Relaxed structures from a DFT study of HfCl4 adsorbed on bare α-Al2O3(0001)

They can include metastable forms and reference structures, such as a clean host or a free molecule. Learned potentials proposed many of the starting structures, and made any amorphous part.

A slab (Al56Cl4HfO84), relaxed in r2SCAN+rVV10 with the first 35 atoms held:
145
Lattice="12.5758 0 0 -6.2879 10.891 0 0 0 28" pbc="T T F"
Al 0.001 0 5
Al 8.085 1.556 5
Al 3.594 3.112 5
Al -0.897 4.668 5
Al 7.187 6.224 5
Al 2.696 7.78 5
Al -1.796 9.335 5
O 11.002 0.59 5.137
O 1.299 1.069 5.137
O 3.871 1.453 5.137
O 6.511 2.146 5.137
O 9.383 2.625 5.137
O -0.621 3.009 5.137
O 2.019 3.702 5.137
O 4.892 4.181 5.137
O 7.464 4.565 5.137
O -2.472 5.258 5.137
O 0.401 5.737 5.137
O 2.972 6.121 5.137
O 5.612 6.814 5.137
O -4.091 7.293 5.137
O -1.519 7.677 5.137
O 1.121 8.369 5.137
O 3.994 8.848 5.137
O 6.565 9.233 5.137
O -3.37 9.925 5.137
O -0.498 10.404 5.137
O 2.074 10.789 5.137
Al 5.391 1.038 6.002
Al 0.899 2.594 6.002
Al 8.984 4.149 6.002
Al 4.492 5.705 6.002
Al 0.001 7.261 6.002
Al -4.49 8.817 6.002
Al 3.594 10.373 6.002
Al 2.69 0.514 6.288
Al 10.783 2.076 6.292
Al 6.296 3.62 6.273
Al 1.787 5.185 6.286
Al -2.687 6.741 6.282
Al 5.396 8.31 6.284
Al 0.894 9.86 6.279
O 4.274 0.062 7.283
O 6.787 0.559 7.267
O 9.597 0.932 7.276
O -0.217 1.619 7.285
O 2.291 2.112 7.279
O 5.096 2.51 7.285
O 7.869 3.177 7.272
O 10.385 3.673 7.277
O 0.621 4.047 7.293
O 3.391 4.721 7.287
O 5.896 5.241 7.279
O 8.712 5.6 7.265
O -1.097 6.286 7.271
O 1.44 6.781 7.306
O 4.188 7.149 7.306
O 6.949 7.824 7.294
O -3.097 8.335 7.279
O -0.278 8.704 7.28
O 2.474 9.417 7.268
O 4.992 9.892 7.284
O -4.786 10.256 7.278
Al 0 0.004 8.196
Al 8.092 1.551 8.162
Al 3.564 3.075 8.161
Al -0.901 4.669 8.194
Al 7.239 6.212 8.152
Al 2.687 7.858 8.17
Al -1.802 9.322 8.18
Al 4.499 5.692 8.467
Al 5.381 1.005 8.601
Al 0.872 2.588 8.646
Al 9.023 4.132 8.614
Al -0.004 7.261 8.591
Al -4.5 8.831 8.605
Al 3.606 10.398 8.608
O 6.689 2.021 9.41
O 7.462 4.795 9.422
O 8.364 0.098 9.472
O 11.175 0.49 9.491
O 1.123 0.954 9.458
O 3.886 1.696 9.465
O 9.187 2.508 9.469
O -0.646 3.237 9.474
O 2.239 3.623 9.486
O -2.28 5.156 9.461
O 0.215 5.648 9.458
O 8.273 7.186 9.457
O -1.514 7.872 9.472
O 1.333 8.218 9.486
O 3.795 8.742 9.464
O 6.559 9.434 9.487
O -3.195 9.816 9.478
O -0.676 10.274 9.452
O 4.745 4.163 9.554
O 5.69 6.629 9.591
O 3.1 6.169 9.652
Al 6.375 3.582 10.274
Al 1.672 5.156 10.445
Al 2.688 0.534 10.518
Al 10.777 2.1 10.539
Al -2.672 6.707 10.488
Al 5.389 8.365 10.543
Al 0.891 9.87 10.482
Al 0.01 0.076 10.789
Al 8.078 1.553 10.753
Al 3.552 3.062 10.763
Al -0.928 4.606 10.822
Al 7.251 6.245 10.76
Al 2.697 7.811 10.824
Al -1.792 9.334 10.752
Al 4.468 5.787 10.982
O 7.632 3.117 11.541
O 6.933 0.457 11.587
O -0.371 1.6 11.602
O 2.433 2.017 11.609
O 5.155 2.615 11.585
O 0.658 4.192 11.585
O 6.049 5.136 11.638
O 8.725 5.764 11.581
O -1.275 6.175 11.633
O 1.591 6.628 11.617
O 4.234 7.382 11.605
O 6.813 7.755 11.62
O -2.916 8.215 11.613
O -0.263 8.891 11.617
O 2.295 9.333 11.649
O 5.167 9.835 11.648
O -4.767 10.476 11.635
O -2.171 10.863 11.607
O 9.576 1.153 11.654
O 10.453 3.582 11.667
Al 0.019 7.234 11.838
Al -4.475 8.829 11.838
O 3.595 4.528 11.894
Al 3.592 10.401 11.875
Al 5.401 0.947 12.162
Al 8.897 4.152 12.172
Al 0.906 2.59 12.294
Hf 5.337 3.998 13.138
Cl 7.777 4.324 14.177
Cl 5.383 1.665 14.279
Cl 0.963 2.612 14.416
Cl 4.369 5.081 14.947
